Relaxed surfaces of Co3Ni (P63/mmc)

Miller indices refer to the conventional cell with roughly a = 4.9 Å, c = 4.0 Å. A slab's termination, or an adsorbate's site, needn't be the most stable one. Unless it was free, the lattice is the bulk crystal's, which may come from another functional.

A (0001) slab (18 Co and 6 Ni atoms, net moment 36.8 μB), relaxed in r2SCAN:
24
Lattice="4.9483 0 0 -2.4742 4.2854 0 0 0 24.0184" pbc="T T F"
Ni 0 2.857 6.986
Co 1.238 0.715 7.072
Co 3.71 0.715 7.072
Co 2.474 2.855 7.072
Co 0 1.42 8.989
Ni 2.474 1.428 9.021
Co -1.245 3.576 8.989
Co 1.245 3.576 8.989
Co 1.227 0.708 11.014
Co 3.722 0.708 11.014
Ni 0 2.857 10.998
Co 2.474 2.869 11.014
Co 0 1.416 13.004
Ni 2.474 1.428 13.02
Co -1.247 3.577 13.004
Co 1.247 3.577 13.004
Co 1.229 0.71 15.03
Co 3.719 0.71 15.03
Ni 0 2.857 14.997
Co 2.474 2.866 15.03
Co 0 1.43 16.946
Co -1.236 3.57 16.946
Co 1.236 3.57 16.946
Ni 2.474 1.428 17.032

A (10-10) slab (18 Co and 6 Ni atoms, net moment 37.4 μB), relaxed in r2SCAN:
24
Lattice="3.9994 0 0 0 4.9483 0 0 0 25.4476" pbc="T T F"
Ni 3 0 7.019
Co 3 2.474 7.106
Co 1 1.238 7.728
Co 1 3.71 7.728
Co 3 1.25 9.136
Co 3 3.699 9.136
Co 1 2.474 9.848
Ni 1 0 9.869
Co 3 0 11.314
Ni 3 2.474 11.288
Co 1 1.227 12.02
Co 1 3.721 12.02
Co 3 1.227 13.428
Co 3 3.721 13.428
Co 1 0 14.134
Ni 1 2.474 14.16
Ni 3 0 15.579
Co 3 2.474 15.599
Co 1 1.25 16.311
Co 1 3.699 16.311
Co 3 1.238 17.72
Co 3 3.71 17.72
Co 1 2.474 18.341
Ni 1 0 18.429

A (20-21) slab (36 Co and 12 Ni atoms, net moment 74.9 μB), relaxed in r2SCAN:
48
Lattice="4.9483 0 0 2.4742 9.0743 0 0 0 23.8029" pbc="T T F"
Ni 2.474 0.256 7.039
Co 4.948 0.124 7.075
Co 3.73 4.726 7.081
Co 6.167 4.726 7.081
Ni 2.474 6.823 7.32
Co 4.948 6.938 7.333
Co 1.25 2.341 7.369
Co 3.698 2.341 7.369
Ni 2.474 3.734 8.915
Co 4.948 3.717 8.913
Co 3.729 8.268 8.91
Co 6.168 8.268 8.91
Co 2.474 1.291 9.235
Ni 4.948 1.288 9.209
Co 3.725 5.843 9.183
Co 6.172 5.843 9.183
Co 1.248 2.709 10.817
Co 3.701 2.709 10.817
Ni 2.474 7.256 10.79
Co 4.948 7.263 10.792
Co 1.246 0.283 11.118
Co 3.702 0.283 11.118
Co 2.474 4.816 11.114
Ni 4.948 4.826 11.098
Co 2.474 1.712 12.688
Ni 4.948 1.703 12.705
Co 3.702 6.245 12.685
Co 6.194 6.245 12.685
Co 1.248 3.82 12.986
Co 3.701 3.82 12.986
Co 2.474 8.34 13.011
Ni 4.948 8.347 13.013
Co 1.224 0.685 14.62
Co 3.725 0.685 14.62
Co 2.474 5.238 14.567
Ni 4.948 5.241 14.594
Ni 2.474 2.795 14.888
Co 4.948 2.811 14.89
Co 3.694 7.334 14.893
Co 6.203 7.334 14.893
Co 1.25 4.187 16.434
Co 3.698 4.187 16.434
Co 2.474 8.664 16.47
Ni 4.948 8.779 16.482
Co 1.219 1.802 16.721
Co 3.73 1.802 16.721
Co 4.948 6.404 16.728
Ni 2.474 6.272 16.764

A (30-31) slab (48 Co and 16 Ni atoms, net moment 99.9 μB), relaxed in r2SCAN:
64
Lattice="4.9483 0 0 2.4742 12.7404 0 0 0 24.1092" pbc="T T F"
Ni 4.948 1.859 7.028
Co 2.474 1.861 7.089
Co 3.717 12.471 7.094
Co 6.18 12.471 7.094
Ni 2.474 8.028 7.704
Co 3.699 10.144 7.714
Co 6.198 10.144 7.714
Co 4.948 7.92 7.758
Co 1.235 3.522 8.34
Co 3.713 3.522 8.34
Ni 4.948 5.608 8.347
Co 2.474 5.668 8.363
Co 1.246 1.147 8.995
Co 3.702 1.147 8.995
Co 4.948 11.738 9.035
Ni 2.474 11.75 9.053
Co 3.689 7.263 9.71
Co 6.207 7.263 9.71
Co 2.474 9.382 9.716
Ni 4.948 9.379 9.694
Co 2.474 2.804 10.338
Ni 4.948 2.791 10.346
Co 1.252 4.919 10.35
Co 3.696 4.919 10.35
Ni 2.474 0.432 11.027
Co 4.948 0.421 11.059
Co 3.704 11.028 11.07
Co 6.192 11.028 11.07
Co 2.474 6.557 11.724
Ni 4.948 6.55 11.728
Co 3.701 8.67 11.729
Co 6.196 8.67 11.729
Co 1.227 2.071 12.381
Co 3.721 2.071 12.381
Ni 2.474 4.191 12.381
Co 4.948 4.184 12.385
Co 3.704 12.454 13.04
Co 6.192 12.454 13.04
Co 2.474 10.32 13.051
Ni 4.948 10.309 13.082
Co 1.222 5.822 13.76
Co 3.726 5.822 13.76
Co 4.948 7.937 13.771
Ni 2.474 7.95 13.763
Ni 2.474 1.362 14.415
Co 4.948 1.359 14.393
Co 1.215 3.478 14.399
Co 3.733 3.478 14.399
Co 3.72 9.594 15.114
Co 6.176 9.594 15.114
Ni 2.474 11.732 15.056
Co 4.948 11.744 15.074
Co 4.948 5.073 15.746
Ni 2.474 5.133 15.763
Co 3.71 7.219 15.769
Co 6.187 7.219 15.769
Co 1.225 0.597 16.395
Co 3.724 0.597 16.395
Ni 4.948 2.713 16.405
Co 2.474 2.822 16.351
Co 4.948 8.88 17.02
Co 3.717 11.01 17.015
Co 6.18 11.01 17.015
Ni 2.474 8.882 17.081
